Relaxed point defects in CdSnSbAs (Cc)

Each is one defect in a periodic cell, named by the atoms that it adds and removes. Nearby atoms may have rearranged, and its site needn't be the most stable one. Unless it was free, the lattice is the bulk crystal's, which may come from another functional.

One As vacancy (As11Cd12Sb12Sn12, charge -3), relaxed in r2SCAN+rVV10:
47
Lattice="-4.4094 -8.9508 6.1881 4.4094 -8.9508 -6.1881 9.0145 -4.4754 6.2248" pbc="T T T"
Sb 4.493 -9.987 -4.616
Sn 2.794 -5.445 -3.3
Sn 6.887 -9.927 -3.094
Cd 2.16 -10.206 -2.953
Sb 2.304 -7.743 -1.575
Sb 6.809 -12.256 -1.484
As 2.195 -12.397 -1.436
Cd 0.083 -16.567 -0.105
Cd 4.404 -12.217 0.016
Sn 4.648 -7.93 -0.018
Sn 0.24 -3.412 -0.038
Sn 9.151 -12.32 0.119
Sn 0.409 -13.501 0.447
Sb 0.109 -10.541 1.224
As 0.176 -5.596 1.497
Sb 4.626 -5.544 1.523
As 9.048 -14.475 1.633
As 4.538 -10.033 1.565
Sb 4.468 -14.485 1.704
Sb 9.141 -9.993 1.677
Cd 1.76 -14.602 2.824
Sn 2.289 -9.935 3.015
Cd 6.719 -10.167 3.081
Cd 2.308 -5.646 3.119
Sn -1.921 -5.422 3.097
Sn 6.952 -5.446 3.129
Sn 6.887 -14.491 3.205
Cd 6.724 -18.881 3.304
As 2.337 -16.673 4.545
Sb 2.432 -12.335 4.51
Sb -1.982 -7.86 4.536
As -2.068 -12.336 4.591
As 6.846 -21.195 4.69
As 6.812 -12.288 4.684
As 2.398 -7.812 4.657
Sb 6.858 -7.807 4.674
Sb 7.128 -16.671 4.988
Cd 4.534 -16.706 6.093
Cd 0.116 -12.122 6.114
Sn 4.671 -12.346 6.245
Cd 8.978 -12.311 6.207
Sn 0.284 -7.817 6.248
Cd 4.53 -7.683 6.269
As 4.648 -14.54 7.733
As 0.249 -9.999 7.759
Sb 4.666 -10.01 7.858
Cd 6.906 -14.718 9.175

One As vacancy (As11Cd12Sb12Sn12, charge -1), relaxed in r2SCAN+rVV10:
47
Lattice="-4.4094 -8.9508 6.1881 4.4094 -8.9508 -6.1881 9.0145 -4.4754 6.2248" pbc="T T T"
Sb 4.478 -9.957 -4.634
Sn 2.936 -5.443 -3.223
Sn 6.844 -9.986 -3.094
As 2.238 -12.252 -1.6
Sb 6.798 -12.309 -1.517
Sb 2.271 -7.697 -1.542
As 6.759 -7.945 -1.437
Cd 4.383 -12.132 -0.078
Sn 4.564 -7.962 0.042
Sn 0.186 -3.384 -0.04
Sn 0.282 -13.033 0.105
Sn 9.123 -12.318 0.1
Sb 0.136 -10.364 1.365
Sb 4.607 -14.495 1.521
As 9.029 -14.518 1.549
As 0.151 -5.56 1.473
Sb 4.602 -5.564 1.535
As 4.604 -10.08 1.593
Sb 9.295 -10.071 1.768
Sn 2.387 -10 3.041
Sn -1.938 -5.383 3.05
Cd 6.802 -10.168 3.11
Cd 2.269 -5.69 3.093
Sn 6.938 -5.445 3.12
Cd 6.697 -19.018 3.177
Sn 6.936 -14.481 3.171
Cd 11.142 -14.524 3.179
Cd 2.563 -14.688 3.397
As -2.171 -12.309 4.541
Sb -2.024 -7.781 4.533
As 2.353 -7.865 4.609
As 6.824 -21.208 4.687
Sb 2.3 -12.257 4.72
As 6.828 -12.314 4.674
Sb 6.831 -7.8 4.651
Sb 6.932 -16.768 4.809
Cd 9.078 -21.096 6.084
Sn 4.698 -12.377 6.231
Cd -0.136 -12.157 6.178
Sn 0.247 -7.919 6.197
Cd 4.488 -7.73 6.199
Cd 4.531 -16.79 6.285
Cd 8.971 -12.302 6.261
As 4.646 -14.531 7.737
As 0.173 -10.043 7.746
Sb 4.656 -10.043 7.804
Cd 6.874 -14.64 9.225

One As vacancy (As11Cd12Sb12Sn12, charge -4, atomic moments summing to 0.5 μB), relaxed in r2SCAN+rVV10:
47
Lattice="-4.4094 -8.9508 6.1881 4.4094 -8.9508 -6.1881 9.0145 -4.4754 6.2248" pbc="T T T"
Sb 4.508 -10.003 -4.624
Sn 2.832 -5.47 -3.348
Sn 6.896 -9.958 -3.099
Cd 2.185 -10.217 -2.941
Sb 2.287 -7.724 -1.597
Sb 6.812 -12.279 -1.485
As 2.124 -12.413 -1.43
Cd 4.362 -12.2 -0.036
Sn 4.63 -7.924 -0.034
Sn 0.259 -3.406 -0.043
Cd 0.131 -16.416 0.149
Sn 9.175 -12.325 0.099
Sn 0.326 -13.48 0.55
Sb 0.14 -10.385 1.228
As 4.534 -10.031 1.547
As 0.157 -5.575 1.502
Sb 4.623 -5.536 1.51
As 9.061 -14.467 1.637
Sb 4.472 -14.478 1.659
Sb 9.149 -10.013 1.682
Cd 1.777 -14.758 2.764
Cd -2.084 -10.208 2.935
Sn 2.297 -9.927 3.014
Cd 6.712 -10.151 3.075
Cd 2.302 -5.667 3.107
Sn -1.939 -5.443 3.116
Sn 6.949 -5.417 3.136
Sn 6.878 -14.489 3.187
Cd 6.745 -18.917 3.334
Sb 2.402 -12.382 4.444
As -2.068 -12.347 4.548
As 2.361 -16.722 4.574
Sb -2.043 -7.878 4.569
As 6.79 -12.279 4.665
As 2.409 -7.818 4.67
Sb 6.866 -7.791 4.67
As 6.935 -21.208 4.759
Sb 7.135 -16.664 4.967
Cd 4.568 -16.723 6.112
Cd 0.102 -12.114 6.08
Sn 4.634 -12.357 6.206
Cd 8.957 -12.275 6.22
Sn 0.265 -7.832 6.224
Cd 4.543 -7.68 6.28
As 4.643 -14.534 7.728
As 0.267 -10.01 7.76
Sb 4.659 -10.028 7.841

One Cd vacancy (As12Cd11Sb12Sn12, charge -2), relaxed in r2SCAN+rVV10:
47
Lattice="-4.4094 -8.9508 6.1881 4.4094 -8.9508 -6.1881 9.0145 -4.4754 6.2248" pbc="T T T"
Sb 4.661 -9.782 -4.982
Cd 2.386 -10.125 -3.279
Sn 2.513 -5.459 -3.173
Sn 6.817 -9.995 -3.138
As 2.323 -12.26 -1.63
Sb 2.362 -7.822 -1.615
Sb 6.831 -12.309 -1.537
Sn 0.23 -12.403 0.025
Sn 9.235 -12.368 -0.026
Cd 4.444 -12.235 -0.023
Sn 4.689 -7.917 -0.008
Cd 0.043 -7.732 -0.015
Sn 0.183 -3.422 0.059
As 0.073 -14.745 1.248
As 9.097 -14.493 1.545
As 4.579 -10.066 1.53
Sb 4.594 -14.57 1.567
Sb 9.098 -10.056 1.581
Sb 0.063 -10.042 1.62
As 0.074 -5.597 1.568
Sb 4.601 -5.582 1.568
Cd 2.111 -14.684 2.958
Sn 6.959 -14.469 3.108
Cd 6.733 -10.207 3.104
Sn 2.454 -9.982 3.117
Cd 2.238 -5.72 3.105
Cd 6.789 -19.31 3.247
Sn -2.013 -5.62 3.238
Sn 6.94 -5.459 3.167
Cd -2.262 -9.999 3.296
As 2.398 -16.788 4.604
Sb 6.905 -16.821 4.648
Sb 2.385 -12.368 4.617
As -2.12 -12.321 4.633
As 6.864 -12.346 4.674
As 2.339 -7.864 4.679
Sb 6.866 -7.858 4.658
As 7.129 -21.369 4.882
Sb -2.442 -7.798 5.089
Cd 4.546 -16.662 6.192
Sn 4.722 -12.404 6.234
Cd 0.036 -12.169 6.188
Sn 0.177 -7.99 6.219
Cd 4.519 -7.723 6.223
As 4.677 -14.533 7.788
As 0.239 -10.086 7.828
Sb 4.672 -10.064 7.806

One Sn vacancy (As12Cd12Sb12Sn11, charge -4), loosely relaxed in r2SCAN+rVV10:
47
Lattice="-4.4094 -8.9508 6.1881 4.4094 -8.9508 -6.1881 9.0145 -4.4754 6.2248" pbc="T T T"
Sb 4.474 -10.013 -4.586
Sn 6.864 -9.963 -3.068
Cd 2.127 -9.953 -2.899
Sb 2.443 -7.316 -1.987
As 2.223 -3.679 -1.831
As 2.295 -12.285 -1.579
Sb 6.828 -12.346 -1.552
Cd 0.237 -7.73 -0.271
Sn 4.51 -7.997 -0.132
Sn 0.333 -3.323 -0.081
Cd 4.458 -12.2 -0.018
Sn 0.248 -12.542 0.132
Cd 0.029 -16.463 0.195
Sn 9.109 -12.274 0.161
As 0.142 -5.551 1.398
Sb 4.64 -5.597 1.429
Sb 0.147 -10.005 1.455
Sb 4.549 -14.55 1.592
As 9.054 -14.532 1.58
As 4.648 -10.057 1.554
As -0.244 -14.452 1.875
Sb 9.511 -10.159 1.972
Cd 2.102 -14.766 3.043
Cd 6.904 -10.147 2.981
Cd 2.292 -5.701 2.987
Sn 2.477 -10.015 3.069
Sn -1.936 -5.467 3.052
Sn 6.904 -5.472 3.14
Cd 6.722 -19.142 3.198
Sn 6.924 -14.485 3.153
Cd -2.135 -10.274 3.189
Sb 2.368 -12.36 4.637
As 6.868 -12.302 4.641
As 2.38 -7.846 4.607
Sb -2.123 -7.808 4.651
Sb 6.894 -7.838 4.677
As 6.866 -21.284 4.771
As 2.435 -16.833 4.75
Sb 6.864 -16.794 4.786
Cd -0.166 -12.169 5.998
Sn 4.733 -12.444 6.217
Sn 0.253 -7.93 6.198
Cd 4.53 -7.724 6.199
Cd 4.521 -16.908 6.46
As 0.186 -10.104 7.715
As 4.672 -14.558 7.807
Sb 4.66 -10.08 7.783

One Sn vacancy (As12Cd12Sb12Sn11, charge -3, atomic moments summing to 0.5 μB), loosely relaxed in r2SCAN+rVV10:
47
Lattice="-4.4094 -8.9508 6.1881 4.4094 -8.9508 -6.1881 9.0145 -4.4754 6.2248" pbc="T T T"
Sb 4.508 -10.012 -4.61
Sn 6.875 -9.959 -3.064
Cd 2.145 -10.017 -2.991
Sb 2.347 -7.33 -1.989
As 2.264 -3.728 -1.779
As 2.315 -12.291 -1.571
Sb 6.828 -12.34 -1.554
Sn 4.517 -7.908 -0.145
Sn 0.316 -3.373 -0.065
Cd 4.475 -12.187 -0.013
Sn 0.25 -12.536 0.109
Sn 9.106 -12.271 0.147
Cd 0.029 -16.455 0.189
As 0.134 -5.569 1.439
Sb 0.156 -10.024 1.463
As 4.625 -10.014 1.513
Sb 4.65 -5.565 1.469
Sb 4.562 -14.537 1.588
As 9.045 -14.524 1.577
As -0.221 -14.433 1.861
Sb 9.502 -10.168 1.97
Cd 6.881 -10.147 2.944
Cd 2.121 -14.759 3.027
Cd 2.294 -5.705 3.007
Sn 2.488 -10.007 3.072
Sn -1.965 -5.487 3.055
Cd 6.714 -19.146 3.206
Sn 6.921 -14.491 3.158
Cd -2.129 -10.3 3.163
Sn 6.922 -5.476 3.163
Sb 2.374 -12.366 4.63
As 6.843 -12.294 4.625
As 2.39 -7.845 4.615
As 2.442 -16.818 4.743
Sb 6.897 -7.857 4.674
Sb -2.124 -7.839 4.654
As 6.871 -21.283 4.779
Sb 6.859 -16.802 4.793
Cd -0.124 -12.164 6.034
Cd 9.173 -12.183 5.988
Sn 4.728 -12.439 6.218
Sn 0.259 -7.92 6.195
Cd 4.54 -7.73 6.198
Cd 4.522 -16.89 6.462
As 0.192 -10.085 7.721
As 4.679 -14.56 7.819
Sb 4.642 -10.079 7.785

One interstitial As atom (As13Cd12Sb12Sn12, charge +1), relaxed in r2SCAN+rVV10:
49
Lattice="-4.4094 -8.9508 6.1881 4.4094 -8.9508 -6.1881 9.0145 -4.4754 6.2248" pbc="T T T"
Sb 4.559 -9.993 -4.623
Sn 6.892 -10.012 -3.055
Sn 2.596 -5.477 -2.957
As 2.241 -12.336 -1.608
Sb 6.796 -12.328 -1.489
Sb 2.358 -7.857 -1.542
As 6.708 -7.907 -1.52
Cd 4.376 -12.365 -0.11
Cd 0.006 -16.602 -0.004
Sn 0.178 -12.373 0.031
Cd 0.036 -7.599 -0.038
Sn 9.101 -12.375 0.122
Sn 4.643 -7.961 0.116
Sn 0.358 -3.401 0.083
Sb 9.605 -9.832 1.322
As 4.114 -10.196 1.383
As 9.136 -14.606 1.46
Sb -0.064 -9.987 1.474
Sb 4.648 -14.551 1.608
As 0.222 -14.494 1.568
Sb 4.595 -5.606 1.65
As 0.135 -5.536 1.576
As 7.485 -8.572 2.169
Cd 6.144 -10.684 2.878
Cd 6.725 -19.073 3.11
Cd 2.322 -14.702 3.144
Cd 11.215 -14.662 3.097
Sn 7.043 -14.524 3.087
Sn 2.187 -10.017 3.119
Sn -2.035 -5.517 3.077
Cd 2.25 -5.726 3.16
Sn 6.949 -5.291 3.182
As 6.912 -12.368 4.63
As 2.331 -7.891 4.637
Sb -2.077 -7.844 4.641
As 6.822 -21.119 4.749
Sb 6.842 -16.783 4.697
As -1.974 -12.26 4.681
Sb 2.384 -12.346 4.66
Sb 7.085 -7.697 4.653
Cd 4.444 -16.261 6.04
Cd 4.558 -7.782 6.034
Sn 4.752 -12.26 6.173
Sn 0.243 -7.918 6.238
Cd 0.123 -12.226 6.285
Sb 4.655 -9.972 7.744
As 4.631 -14.314 7.763
As 0.184 -10.052 7.76
Cd 6.718 -14.657 9.324

One interstitial As atom (As13Cd12Sb12Sn12, charge -1), relaxed in r2SCAN+rVV10:
49
Lattice="-4.4094 -8.9508 6.1881 4.4094 -8.9508 -6.1881 9.0145 -4.4754 6.2248" pbc="T T T"
Sb 4.629 -10.002 -4.665
Cd 2.334 -10.278 -3.074
Sn 6.968 -10.015 -3.089
Sn 2.476 -5.582 -3.057
As 2.384 -12.358 -1.463
Sb 6.849 -12.297 -1.474
Sb 2.331 -7.929 -1.524
As 2.552 -3.684 -1.227
Sn 0.19 -12.356 0
Sn 4.698 -7.85 -0.008
Cd 0.002 -7.616 0.045
Cd 4.525 -12.116 0.079
Sn 0.252 -3.449 0.059
Sn 9.143 -12.265 0.167
Sb 4.704 -14.548 1.449
As 0.19 -14.503 1.536
Sb 0.091 -10.013 1.544
Sb 9.223 -9.801 1.491
As 4.654 -9.952 1.563
Sb 4.713 -5.575 1.634
As 0.163 -5.521 1.639
As 9.126 -14.343 1.711
Cd 2.395 -14.596 3.007
Cd 6.896 -10.081 3.001
Sn -2.069 -5.397 3.019
Sn 2.477 -9.913 3.064
Cd 2.344 -5.68 3.122
Sn 6.927 -14.476 3.158
Cd -2.036 -10.712 3.24
Sn 6.854 -5.965 3.405
Sb -2.558 -7.979 4.029
Sb 6.953 -16.932 4.521
As 2.358 -16.765 4.542
As 7.02 -12.231 4.536
Sb 2.528 -12.257 4.597
As 2.224 -7.824 4.634
As 6.786 -3.638 4.768
Sb 6.726 -8.167 5.069
Cd 4.581 -16.48 5.896
Sn 4.922 -11.754 6
Sn -0.088 -7.907 6.008
Cd 9.011 -21.076 6.159
Cd 4.239 -7.24 6.171
Cd 0.379 -12.09 6.4
Sb 4.57 -9.526 7.747
As 0.295 -9.886 7.794
As 4.635 -15.219 8.187
As 4.456 -12.773 8.301
Cd 2.426 -10.611 9.24

One interstitial As atom (As13Cd12Sb12Sn12, charge -3), loosely relaxed in r2SCAN+rVV10:
49
Lattice="-4.4094 -8.9508 6.1881 4.4094 -8.9508 -6.1881 9.0145 -4.4754 6.2248" pbc="T T T"
Sb 4.751 -10.163 -4.593
Sn 2.465 -5.521 -3.069
As 8.224 -11.801 -2.409
Sn 6.035 -10.362 -1.999
As 2.211 -12.335 -1.681
Sb 2.521 -7.883 -1.556
Sb 6.59 -13.479 -0.854
Cd 4.342 -11.947 -0.214
Sn 0.148 -12.417 -0.066
Sn 9.413 -12.216 -0.107
Sn 0.236 -3.403 -0.111
Cd 0.339 -16.766 0.072
Sn 4.761 -7.612 0.198
As -0.063 -5.635 1.255
Sb 4.569 -14.524 1.4
As 0.151 -14.531 1.504
As 9.164 -14.372 1.51
Sb 0.194 -10.099 1.523
As 4.582 -9.955 1.504
Sb 9.147 -9.964 1.574
Sb 4.493 -5.272 1.806
Cd 1.905 -5.828 2.907
Cd 2.313 -14.827 3.022
Cd 11.31 -14.656 2.972
Sn 6.927 -14.475 2.978
Cd 6.73 -10.248 3.011
Sn -2.064 -5.533 2.996
Cd -2.156 -10.225 3.089
Sn 2.534 -10.123 3.158
Sn 7 -5.391 3.152
Sb 6.866 -16.837 4.536
As 2.54 -7.876 4.476
Sb 6.923 -7.839 4.523
Sb 2.399 -12.52 4.621
As 6.88 -12.374 4.577
Sb -1.853 -7.845 4.573
As 2.381 -16.784 4.725
As -1.937 -12.35 4.668
Cd 9.09 -12.344 6.025
Cd 4.627 -7.547 6.12
Cd 4.574 -16.572 6.156
Sn 4.761 -12.375 6.16
Sn 0.494 -8.008 6.15
Cd 0.218 -11.916 6.32
Sb 4.614 -9.973 7.631
As 4.717 -14.471 7.754
As -0.072 -9.842 7.891
Cd 2.227 -10.262 9.119
As 2.868 -12.236 10.868

One interstitial As atom (As13Cd12Sb12Sn12, charge -2, atomic moments summing to 0.5 μB), loosely relaxed in r2SCAN+rVV10:
49
Lattice="-4.4094 -8.9508 6.1881 4.4094 -8.9508 -6.1881 9.0145 -4.4754 6.2248" pbc="T T T"
Sb 4.695 -10.154 -4.562
Sn 2.462 -5.507 -3.044
As 8.323 -11.808 -2.409
Sn 6.075 -10.472 -2.062
As 2.178 -12.34 -1.681
Sb 2.483 -7.893 -1.566
As 6.733 -7.937 -1.46
Sb 6.607 -13.396 -0.885
Cd 4.278 -11.95 -0.168
Sn 0.115 -12.401 -0.065
Sn 9.503 -12.168 -0.084
Sn 0.252 -3.417 -0.071
Cd 0.394 -16.726 0.125
Sn 4.711 -7.623 0.19
As -0.027 -5.634 1.315
Sb 4.544 -14.493 1.382
As 9.126 -14.364 1.441
As 0.146 -14.501 1.533
Sb 0.159 -10.085 1.515
As 4.586 -9.947 1.509
Sb 9.152 -9.938 1.594
Sb 4.519 -5.253 1.781
Cd 1.974 -5.891 2.926
Cd 2.316 -14.863 3.048
Cd 11.232 -14.677 2.963
Sn 6.913 -14.443 2.951
Cd 6.734 -10.234 3.025
Sn -2.066 -5.545 3.006
Sn 2.507 -10.167 3.108
Sn 7.017 -5.392 3.145
Sb 6.844 -16.817 4.504
As 2.537 -7.954 4.47
Sb 6.956 -7.828 4.534
Sb 2.386 -12.517 4.64
As 6.882 -12.365 4.57
Sb -1.859 -7.871 4.566
As -1.934 -12.331 4.693
Cd 9.076 -12.307 6.043
Cd 4.548 -16.598 6.121
Sn 0.491 -7.992 6.13
Cd 4.634 -7.566 6.082
Sn 4.766 -12.368 6.151
Cd 0.212 -11.851 6.334
Sb 4.637 -9.97 7.615
As 4.701 -14.486 7.712
As -0.041 -9.784 7.929
Cd 2.282 -10.26 9.133
Cd 6.82 -14.724 9.297
As 2.935 -12.249 10.877

One interstitial As atom (As13Cd12Sb12Sn12, charge -4, atomic moments summing to 0.6 μB), loosely relaxed in r2SCAN+rVV10:
49
Lattice="-4.4094 -8.9508 6.1881 4.4094 -8.9508 -6.1881 9.0145 -4.4754 6.2248" pbc="T T T"
Sb 4.714 -10.139 -4.579
Sn 2.469 -5.492 -3.036
As 8.199 -11.772 -2.535
Sn 6.011 -10.398 -2.007
As 2.229 -12.348 -1.666
Sb 2.553 -7.868 -1.528
Sb 6.611 -13.517 -0.933
Cd 4.348 -12.012 -0.162
Sn 0.157 -12.413 -0.057
Sn 9.27 -12.232 -0.128
Sn 0.244 -3.367 -0.116
Cd 0.325 -16.77 0.04
Sn 4.8 -7.628 0.228
As -0.128 -5.622 1.203
Sb 4.577 -14.506 1.404
As 0.135 -14.542 1.499
As 4.623 -9.987 1.51
As 9.15 -14.39 1.58
Sb 0.23 -10.103 1.553
Sb 9.161 -9.978 1.606
Sb 4.484 -5.221 1.75
Cd 1.882 -5.799 2.794
Cd 6.659 -19.221 2.954
Cd 2.306 -14.888 2.989
Cd 11.291 -14.653 3.017
Sn 6.92 -14.51 3.013
Cd 6.752 -10.242 3.048
Sn -2.106 -5.537 2.986
Cd -2.147 -10.197 3.092
Sn 2.588 -10.104 3.186
Sn 6.963 -5.372 3.151
As 2.578 -7.793 4.43
Sb 6.914 -7.813 4.534
Sb 6.839 -16.866 4.59
Sb 2.433 -12.558 4.568
As 6.884 -12.393 4.596
Sb -1.825 -7.834 4.587
As 2.391 -16.814 4.717
As -1.907 -12.302 4.691
Cd 9.11 -12.37 6.03
Sn 0.549 -7.994 6.142
Cd 4.621 -7.505 6.142
Cd 4.546 -16.599 6.212
Sn 4.751 -12.396 6.16
Cd 0.297 -11.875 6.27
Sb 4.59 -9.971 7.592
As 4.705 -14.471 7.775
As -0.043 -9.855 7.879
As 2.795 -12.248 10.904

One interstitial Sb atom (As12Cd12Sb13Sn12, charge +1), loosely relaxed in r2SCAN+rVV10:
49
Lattice="-4.4094 -8.9508 6.1881 4.4094 -8.9508 -6.1881 9.0145 -4.4754 6.2248" pbc="T T T"
Sb 4.589 -9.985 -4.608
Cd 2.257 -10.198 -3.081
Sn 6.921 -10.031 -3.045
Sn 2.628 -5.497 -2.937
As 2.269 -12.343 -1.558
Sb 2.367 -7.862 -1.51
As 6.701 -7.925 -1.52
Sb 6.842 -12.325 -1.44
Cd 4.412 -12.348 -0.066
Cd 0.058 -16.58 0.026
Cd 0.041 -7.576 -0.022
Sn 0.213 -12.372 0.091
Sn 9.194 -12.382 0.115
Sn 0.359 -3.396 0.1
Sn 4.651 -7.937 0.154
Sb 9.883 -9.833 1.127
As 4.053 -10.172 1.408
As 9.196 -14.584 1.496
Sb -0.076 -9.969 1.497
As 0.293 -14.492 1.625
As 0.144 -5.525 1.603
Sb 4.706 -14.54 1.651
Sb 4.594 -5.581 1.689
Sb 7.498 -8.7 2.001
Cd 6.07 -10.872 2.849
Cd 6.756 -19.102 3.119
Sn 7.107 -14.582 3.124
Sn -2.019 -5.514 3.112
Cd 2.386 -14.692 3.181
Sn 2.156 -9.998 3.167
Cd 2.244 -5.716 3.196
Sn 6.973 -5.321 3.192
Sb -2.052 -7.859 4.648
As 6.899 -21.156 4.732
As 6.922 -12.418 4.664
As -1.965 -12.279 4.705
Sb 2.405 -12.332 4.691
As 2.346 -7.876 4.678
Sb 7.103 -7.728 4.655
Sb 6.861 -16.839 4.758
Cd 4.448 -16.083 5.945
Cd 4.592 -7.722 6.046
Sn 4.771 -12.194 6.205
Cd 0.139 -12.216 6.303
Sn 0.254 -7.897 6.266
As 4.648 -14.252 7.774
As 0.214 -10.041 7.777
Sb 4.684 -9.907 7.767
Cd 6.712 -14.694 9.341

One interstitial Sb atom (As12Cd12Sb13Sn12, charge +3), loosely relaxed in r2SCAN+rVV10:
49
Lattice="-4.4094 -8.9508 6.1881 4.4094 -8.9508 -6.1881 9.0145 -4.4754 6.2248" pbc="T T T"
Sb 4.494 -10.104 -4.418
Sn 6.98 -9.944 -3.039
Sn 2.355 -5.027 -2.762
Sb 6.711 -12.357 -1.656
Sb 2.413 -7.608 -1.527
As 2.348 -12.422 -1.446
Sn 0.158 -12.49 -0.002
Sn 8.982 -12.365 -0.02
Cd 4.522 -12.152 0.047
Sn 4.772 -7.924 0.03
Sn 0.061 -3.394 -0.005
Sb 0.191 -10.102 1.462
As 0.128 -5.561 1.47
Sb 4.543 -5.557 1.508
Sb 4.6 -14.504 1.561
As 9.004 -14.485 1.558
As 4.592 -10.026 1.558
Sb 11.738 -12.135 1.699
Sb 9.138 -10.028 1.675
As 0.041 -14.437 1.843
Cd 2.236 -5.807 3.049
Sn -2.002 -5.451 3.016
Cd 6.726 -10.246 3.09
Sn 2.468 -9.981 3.109
Sn 6.887 -5.521 3.067
Cd 6.781 -19.186 3.161
Cd 2.356 -14.758 3.183
Sn 6.9 -14.476 3.156
Cd 10.979 -14.865 3.256
Sb -1.782 -7.813 4.469
Sb 2.372 -12.337 4.602
Sb 6.82 -7.864 4.585
As 2.505 -16.84 4.738
Sb 6.864 -16.836 4.657
As 6.819 -12.337 4.653
As 2.44 -7.857 4.651
As 6.81 -3.436 4.699
As -2.14 -11.86 4.858
Cd 9.304 -21.656 5.744
Sn 4.692 -12.363 6.187
Cd 8.943 -12.223 6.168
Cd 0.118 -12.141 6.22
Cd 4.566 -7.698 6.209
Cd 4.632 -16.654 6.294
Sn 0.378 -7.898 6.26
As 4.612 -14.471 7.733
As 0.251 -10.033 7.769
Sb 4.641 -10.035 7.75
Cd 6.82 -14.565 9.108

One interstitial Sb atom (As12Cd12Sb13Sn12, charge -1), loosely relaxed in r2SCAN+rVV10:
49
Lattice="-4.4094 -8.9508 6.1881 4.4094 -8.9508 -6.1881 9.0145 -4.4754 6.2248" pbc="T T T"
Sb 4.628 -10.006 -4.653
Cd 2.344 -10.283 -3.054
Sn 6.963 -10.028 -3.078
Sn 2.467 -5.557 -3.046
As 2.379 -12.369 -1.455
Sb 2.318 -7.912 -1.534
Sb 6.872 -12.293 -1.44
As 2.562 -3.666 -1.211
Sn 0.18 -12.354 -0.001
Sn 4.682 -7.832 -0.018
Cd -0.011 -7.57 0.03
Cd 4.526 -12.107 0.068
Sn 0.251 -3.444 0.064
Sn 9.151 -12.274 0.239
As 0.176 -14.494 1.54
Sb 4.736 -14.516 1.479
Sb 0.053 -9.985 1.5
As 4.638 -9.936 1.543
Sb 9.244 -9.759 1.465
Sb 4.714 -5.565 1.633
As 9.142 -14.394 1.717
As 0.167 -5.509 1.653
Cd 6.903 -10.022 2.946
Cd 2.392 -14.587 2.978
Sn 2.438 -9.89 3.013
Sn -2.071 -5.415 3.03
Cd 2.351 -5.65 3.133
Sn 6.958 -14.476 3.177
Cd -2.027 -10.691 3.243
Sn 6.83 -6.008 3.427
Sb -2.46 -7.975 4.162
Sb 6.959 -16.947 4.506
As 2.329 -16.756 4.513
Sb 2.515 -12.226 4.542
As 7.068 -12.185 4.461
As 2.217 -7.818 4.611
As 6.756 -3.673 4.807
Sb 6.713 -8.209 5.107
Cd 4.565 -16.449 5.811
Sn 4.942 -11.71 5.874
Sn -0.038 -7.882 6.07
Cd 8.979 -21.076 6.179
Cd 4.218 -7.248 6.157
Cd 0.41 -12.081 6.396
Sb 4.559 -9.547 7.748
As 0.298 -9.892 7.816
As 4.618 -15.486 8.24
Sb 4.441 -12.833 8.297
Cd 2.4 -10.645 9.268

One interstitial Sb atom (As12Cd12Sb13Sn12, charge -3), loosely relaxed in r2SCAN+rVV10:
49
Lattice="-4.4094 -8.9508 6.1881 4.4094 -8.9508 -6.1881 9.0145 -4.4754 6.2248" pbc="T T T"
Sb 4.412 -10.066 -5.025
Sn 6.522 -9.935 -3.129
Sn 2.342 -5.501 -3.127
Sb 6.688 -12.318 -1.592
Sb 2.356 -7.893 -1.65
As 2.33 -12.209 -1.529
As 2.229 -3.446 -1.513
As 6.698 -7.93 -1.424
Sn 0.177 -12.254 0.044
Sn 9.023 -12.348 0.013
Cd 0.065 -7.839 -0.025
Cd 4.459 -12.187 0.065
Sn 4.512 -7.827 0.186
Sb 9.088 -9.92 1.401
As 8.985 -14.502 1.497
As 4.372 -10.039 1.571
As -0.041 -5.69 1.566
Sb 4.531 -14.507 1.678
As 0.181 -14.362 1.674
Sb 0.093 -10.011 1.765
Sb 4.543 -5.748 2.068
Cd 6.665 -9.873 2.799
Cd 11.229 -14.67 2.93
Sn 6.95 -14.339 3.132
Cd 2.016 -5.785 3.153
Sn -2.113 -5.42 3.169
Cd 2.266 -14.628 3.349
Sn 2.422 -10.285 3.415
Sn 8.054 -5.437 3.822
Sb 7.259 -16.952 4.177
As 7.173 -12.014 4.334
As 6.741 -21.186 4.705
As 2.251 -7.928 4.693
Sb 6.677 -7.802 4.664
Sb -2.152 -7.733 4.735
Sb 2.462 -12.682 5.351
Cd 4.85 -16.965 5.554
Sn 5.213 -12.304 6.042
Cd 8.858 -20.793 6.217
Sn 9.023 -8.138 6.156
Sn 0.179 -7.902 6.295
Cd 4.383 -7.777 6.271
Cd -0.262 -12.57 6.509
As 5.785 -14.667 6.906
Sb 3.089 -14.967 7.28
As -0.151 -10.116 7.681
Sb 4.605 -10.154 7.773
Cd 2.068 -10.518 8.971
Cd 6.58 -14.623 9.455
